Relaxed structures from a DFT study of P on Si's site next to P on Si's site in Si3N4 (P63/m)

They can include metastable forms, forms that only their symmetry keeps from distorting, and reference structures, such as a clean host or a free molecule. Many lattices were held, and may come from another functional. Learned potentials proposed many of the starting structures, and made any amorphous part.

A supercell with the defect (96 N, 2 P and 70 Si atoms, charge -1, net moment 1 μB), relaxed in HSE06:
168
Lattice="0 -13.173 0 11.4082 -6.5865 0 -3.8027 6.5865 11.6245" pbc="T T T"
N 8.698 -15.461 0.719
Si 10.026 -14.35 0.722
N 1.367 -11.211 0.728
N 8.983 -11.176 0.728
Si -0.218 -10.505 0.726
Si 7.381 -10.485 0.73
N 0.01 -8.791 0.724
N 4.816 -8.757 0.725
N 7.598 -8.769 0.719
Si 1.592 -8.114 0.724
Si 9.194 -8.116 0.726
Si 6.216 -7.735 0.719
N 1.389 -6.392 0.724
N 9.031 -6.393 0.733
N 5.103 -4.626 0.726
P 3.594 -3.866 0.723
N 3.674 -2.333 0.735
N 0.945 -2.128 0.724
Si 2.447 -1.211 0.724
N 5.181 -12.897 0.761
P 6.693 -13.697 1.05
N 2.829 -4.459 2.125
N 10.385 -17.592 2.186
Si 7.864 -15.891 2.18
N 6.374 -15.003 2.182
N 2.399 -13.387 2.167
N 10 -13.387 2.175
Si 5.164 -11.956 2.202
Si 2.201 -11.667 2.177
Si 9.809 -11.657 2.176
N 3.77 -10.947 2.202
N 6.543 -10.889 2.198
Si 4.009 -9.245 2.183
N 10.013 -8.566 2.192
N 2.432 -8.533 2.176
N 6.179 -6.788 2.175
Si 1.375 -5.44 2.164
Si 8.984 -5.442 2.18
Si 5.989 -5.066 2.174
N 0.002 -4.391 2.179
N 7.584 -4.415 2.18
Si 0.197 -2.665 2.173
N 8.684 -15.409 3.645
Si 5.42 -14.653 3.58
Si 10.039 -14.336 3.632
N 5.185 -12.933 3.641
N 1.364 -11.215 3.633
N 8.97 -11.202 3.63
Si -0.214 -10.498 3.638
Si 7.389 -10.474 3.64
N 0.015 -8.782 3.628
N 4.813 -8.743 3.637
Si 1.598 -8.099 3.63
Si 9.194 -8.099 3.642
Si 6.218 -7.731 3.634
N 1.413 -6.37 3.625
N 9.016 -6.376 3.641
N 5.182 -4.605 3.63
Si 3.606 -3.892 3.61
N 1.032 -2.183 3.624
N 3.83 -2.187 3.612
Si 2.44 -1.153 3.614
N 7.604 -8.76 3.653
Si 5.177 -12.006 5.094
Si 2.207 -11.654 5.083
N 3.795 -10.967 5.096
N 6.585 -10.986 5.092
Si 4.009 -9.251 5.09
N 2.427 -8.545 5.08
N -1.413 -6.792 5.082
N 6.193 -6.784 5.087
Si 1.379 -5.423 5.079
Si 8.987 -5.425 5.092
Si -1.596 -5.066 5.082
Si 6.016 -5.06 5.087
N -0.004 -4.386 5.078
N 2.786 -4.401 5.059
N 7.605 -4.387 5.091
Si 0.218 -2.672 5.079
Si 7.822 -2.669 5.081
N -1.367 -1.961 5.089
N 6.24 -1.951 5.061
N 2.395 -0.208 5.078
N -1.016 2.174 5.097
N 8.624 -15.347 6.541
N 5.213 -12.964 6.54
N 1.369 -11.21 6.538
N 8.983 -11.202 6.539
Si 7.396 -10.497 6.544
N 0 -8.779 6.53
N 4.824 -8.76 6.536
N 7.61 -8.778 6.544
Si 1.595 -8.1 6.541
Si 9.202 -8.103 6.543
Si -1.379 -7.741 6.54
Si 6.223 -7.741 6.54
N 1.406 -6.372 6.527
N 9.017 -6.377 6.545
N 5.174 -4.617 6.536
Si 3.59 -3.908 6.527
N 1.026 -2.18 6.535
N 3.809 -2.195 6.525
Si 5.402 -1.517 6.519
Si 2.428 -1.154 6.532
Si -0.211 -10.493 6.55
Si 5.183 -12.015 7.995
N 3.801 -10.977 7.992
N 6.596 -11.007 7.992
Si 4.006 -9.251 8
N 2.43 -8.539 7.972
N -1.411 -6.795 7.993
N 6.203 -6.791 7.993
Si 1.382 -5.445 7.998
Si -1.589 -5.071 7.995
Si 6.012 -5.067 7.992
N 0.002 -4.393 7.988
N 2.783 -4.412 7.981
N 7.603 -4.39 7.992
Si 0.218 -2.681 7.989
Si 7.817 -2.672 7.994
N -1.363 -1.963 7.991
N 6.227 -1.975 7.98
N 2.395 -0.208 7.986
Si -2.422 1.161 7.998
Si 2.212 1.519 7.989
N -1.021 2.18 8.01
Si 7.398 -10.5 9.447
N 0.005 -8.787 9.434
N 4.894 -8.823 9.421
N 7.629 -8.782 9.447
Si 6.236 -7.756 9.441
N 1.403 -6.384 9.447
N -2.426 -4.624 9.446
N 5.174 -4.618 9.444
Si 3.585 -3.914 9.442
N 1.018 -2.178 9.445
N 3.792 -2.196 9.435
Si -2.196 -1.517 9.446
Si 5.384 -1.527 9.431
Si 2.415 -1.148 9.446
N 5.219 0.196 9.439
N 1.361 1.942 9.435
N -2.784 4.408 9.448
Si 1.631 -8.131 9.505
Si -1.364 -7.749 9.453
N -2.382 0.212 9.451
Si -0.196 2.688 9.459
N 2.491 -8.649 10.804
Si 5.193 -12.038 10.899
N 3.814 -11.022 10.911
N 6.599 -11.021 10.895
Si 4.003 -9.291 10.866
N -1.403 -6.808 10.904
N 6.191 -6.8 10.899
Si 1.36 -5.435 10.895
Si -1.598 -5.09 10.903
Si 6.009 -5.071 10.901
N -0.016 -4.391 10.902
N 2.776 -4.405 10.895
N 7.609 -4.392 10.895
Si 0.21 -2.68 10.899
Si 7.8 -2.664 10.9
N -1.366 -1.961 10.899
N 6.207 -1.983 10.885
N 2.375 -0.194 10.899
Si -2.426 1.148 10.909
Si 2.207 1.549 10.89
N -0.976 2.131 10.952
